Relaxed surfaces of LuVO4 (I41/a)

Miller indices refer to the conventional cell with roughly a = 4.9 Å, c = 10.9 Å. A slab's termination, or an adsorbate's site, needn't be the most stable one. Unless it was free, the lattice is the bulk crystal's, which may come from another functional.

A (211) slab (10 Lu, 40 O and 10 V atoms), relaxed in r2SCAN:
60
Lattice="6.5232 0 0 0.8443 9.5516 0 0 0 28.747" pbc="T T F"
O 3.063 7.165 7.569
V 2.818 7.814 8.996
O 1.502 9.069 9.005
O 5.648 3.081 9.741
Lu 0.514 1.445 9.924
O 6.004 5.718 9.855
O 2.72 1.393 10.039
O 4.3 8.028 9.954
O 1.994 6.762 10.11
Lu 6.55 7.817 10.317
O 5.274 0.483 10.695
V 5.388 4.455 10.724
V 3.757 1.048 11.324
O 3.772 4.95 11.312
Lu 3.407 7.161 11.876
O 1.14 1.735 12.013
O 1.451 8.606 12.023
O 6.393 4.116 12.133
O 5.686 6.952 12.213
O 3.911 2.477 12.289
O 4.129 9.343 12.424
Lu 2.129 3.869 12.516
O 1.694 6.068 12.935
V 0.655 0.423 13.046
V 6.678 6.556 13.554
O 5.661 0.929 13.662
Lu 5.361 3.166 14.045
O 3.47 4.495 14.193
O 3.956 7.187 14.186
O 1.137 2.909 14.319
O 1.601 0.011 14.428
O 6.148 5.285 14.561
O 6.635 7.977 14.554
Lu 4.743 9.305 14.702
O 3.6 1.991 15.085
V 3.427 5.916 15.193
V 2.082 2.497 15.701
O 1.888 6.404 15.812
Lu 1.452 8.603 16.231
O 5.975 3.129 16.323
O 5.349 0.443 16.458
O 4.418 5.52 16.534
O 3.712 8.356 16.614
O 1.597 1.185 16.734
O 2.131 3.866 16.724
Lu 6.698 5.311 16.871
V 5.503 1.873 17.423
O 6.333 7.522 17.435
V 4.716 8.017 18.023
O 3.986 2.438 18.052
Lu 3.555 4.655 18.43
O 1.588 5.71 18.637
O 6.541 1.527 18.708
Lu 2.223 1.476 18.823
O 5.805 4.444 18.793
O 4.101 6.754 18.892
O 4.457 9.391 19.007
O 2.08 3.403 19.742
V 0.764 4.657 19.751
O 0.518 5.307 21.178

A (123) slab (12 Lu, 48 O and 12 V atoms), relaxed in r2SCAN:
72
Lattice="6.5232 0 0 -1.893 10.9499 0 0 0 27.4746" pbc="T T F"
O 4.929 8.828 6.592
O 3.899 6.519 7.806
V 4.784 8.037 7.957
O 5.017 1.754 8.59
O -0.188 7.416 8.585
O 1.064 5.011 8.936
Lu 2.045 7.002 8.94
O 3.571 3.971 9.061
O 3.589 8.783 9.078
O 1.589 2.102 9.295
Lu 5.329 5.361 9.286
V 2.041 3.692 9.643
V 5.265 1.986 10.136
O 5.868 3.624 10.527
O 3.431 6.16 10.471
O 6.241 0.589 10.67
Lu 1.894 0.528 10.792
O 1.679 8.119 10.825
O -0.738 9.304 10.918
O 3.76 1.733 11.023
Lu 3.529 9.54 11.14
O -0.349 6.346 11.159
O 2.015 3.823 11.414
V 0.14 7.959 11.574
V 3.443 6.242 12.175
O 1.571 10.312 12.175
Lu 0.189 4.504 12.493
O 4.065 7.844 12.469
O 4.408 4.902 12.663
O 1.652 1.329 12.772
O 1.909 6.081 12.912
O 5.731 2.484 12.98
Lu 3.423 2.851 12.96
O 4.245 10.521 13.17
O 0.14 8.048 13.28
V 0.121 1.161 13.583
V 1.567 10.408 13.892
O 1.548 3.521 14.194
O 3.967 1.048 14.304
Lu 4.789 8.718 14.515
O 2.481 9.085 14.494
O -0.22 5.488 14.563
O 0.037 10.24 14.702
O 3.804 6.667 14.812
O 4.147 3.725 15.005
Lu 1.499 7.065 14.982
O 0.117 1.257 15.3
V 4.769 5.327 15.299
V 1.548 3.61 15.9
O -0.326 7.746 16.06
Lu 4.683 2.029 16.335
O 2.037 5.223 16.315
O 4.452 9.836 16.452
O 2.426 2.265 16.556
O 0.009 3.45 16.65
Lu 1.688 0.091 16.683
O 3.863 0.031 16.805
O 2.344 7.945 16.948
O 4.78 5.409 17.004
V 2.947 9.583 17.339
V -0.353 7.877 17.832
Lu 2.882 6.208 18.189
O 0.099 9.467 18.179
O 4.623 2.786 18.397
O 4.641 7.598 18.414
Lu -0.357 4.567 18.535
O 0.625 6.558 18.538
O 1.877 4.153 18.889
O 3.195 9.815 18.884
V 3.428 3.532 19.517
O 4.313 5.05 19.668
O 3.283 2.741 20.882
